Relaxed surfaces of BiCuBr4 (P4122)

Miller indices refer to the conventional cell with roughly a = 8.1 Å, c = 11.5 Å. A slab's termination, or an adsorbate's site, needn't be the most stable one. Unless it was free, the lattice is the bulk crystal's, which may come from another functional.

A (102) slab with CO added as an adsorbate (Bi8Br32CCu8O), relaxed in r2SCAN with the first 27 atoms held:
50
Lattice="8.1037 0 0 0 19.84 0 0 0 23.9427" pbc="T T F"
Br 1.905 1.709 6.159
Br 6.081 11.436 6.151
Br 7.734 5.17 7.045
Br 0.313 14.676 6.975
Br 3.902 5.027 7.069
Br 4.242 14.977 7.225
Bi 4.075 9.753 7.569
Bi 1.685 3.664 8.079
Br 1.975 18.165 8.149
Bi 6.581 13.331 8.229
Br 6.154 18.167 8.199
Cu 1.813 0.706 8.394
Cu 5.774 5.613 8.457
Br 5.966 8.143 8.463
Br 1.994 8.235 8.52
Bi 4.052 16.816 9.34
Cu 6.006 0.305 9.414
Br 3.992 1.576 9.545
Br 7.966 1.599 9.563
Br 0.138 11.534 9.584
Br 4.112 11.543 9.611
Br 6.122 4.868 10.723
Cu 2.099 12.44 10.679
Br 1.982 14.886 10.654
Br 6.122 14.932 10.72
Br 1.982 4.915 10.789
Cu 2.099 7.36 10.764
Br 0.184 8.307 11.924
Br 4.085 8.371 11.85
Br 8.023 18.318 11.909
Br 3.979 18.326 12.003
Bi 4.038 3.074 12.168
Br 2.003 11.65 12.954
Br 5.983 11.735 13.015
Cu 5.784 14.261 13.011
Br 6.101 1.512 13.147
Cu 1.889 19.22 13.118
Bi 6.576 6.524 13.201
Bi 1.738 16.26 13.314
Cu 6.111 18.884 13.34
Br 1.95 1.757 13.377
Bi 4.081 10.134 13.905
Br 4.277 4.864 14.286
Br 7.772 14.77 14.361
Br 3.938 14.887 14.401
Br 0.296 5.177 14.465
C 5.97 18.234 15.027
Br 6.075 8.404 15.289
Br 1.824 18.146 15.334
O 5.885 17.852 16.089

A (102) slab with CO added as an adsorbate (Bi8Br32CCu8O), relaxed in HSE06+D4 with the first 27 atoms held:
50
Lattice="8.1037 0 0 0 19.84 0 0 0 23.9427" pbc="T T F"
Br 1.905 1.709 6.159
Br 6.081 11.436 6.151
Br 7.734 5.17 7.045
Br 0.313 14.676 6.975
Br 3.902 5.027 7.069
Br 4.242 14.977 7.225
Bi 4.075 9.753 7.569
Bi 1.685 3.664 8.079
Br 1.975 18.165 8.149
Bi 6.581 13.331 8.229
Br 6.154 18.167 8.199
Cu 1.813 0.706 8.394
Cu 5.774 5.613 8.457
Br 5.966 8.143 8.463
Br 1.994 8.235 8.52
Bi 4.052 16.816 9.34
Cu 6.006 0.305 9.414
Br 3.992 1.576 9.545
Br 7.966 1.599 9.563
Br 0.138 11.534 9.584
Br 4.112 11.543 9.611
Br 6.122 4.868 10.723
Cu 2.099 12.44 10.679
Br 1.982 14.886 10.654
Br 6.122 14.932 10.72
Br 1.982 4.915 10.789
Cu 2.099 7.36 10.764
Br 4.133 8.43 11.799
Br 7.967 18.254 11.8
Br 0.158 8.361 11.869
Br 3.867 18.308 11.935
Bi 4.04 3.104 12.117
Br 5.945 11.704 12.938
Cu 1.745 19.391 12.94
Br 1.976 11.629 12.974
Cu 5.675 14.318 12.998
Br 6.057 1.503 13.08
Bi 6.582 6.573 13.114
Bi 1.676 16.291 13.231
Cu 6.042 18.85 13.209
Br 1.9 1.891 13.298
Bi 4.069 10.137 13.853
Br 4.296 4.894 14.211
Br 7.782 14.775 14.295
Br 0.319 5.259 14.359
Br 3.819 14.902 14.388
C 5.897 18.18 14.934
Br 6.095 8.432 15.202
Br 1.735 18.213 15.18
O 5.814 17.8 15.986
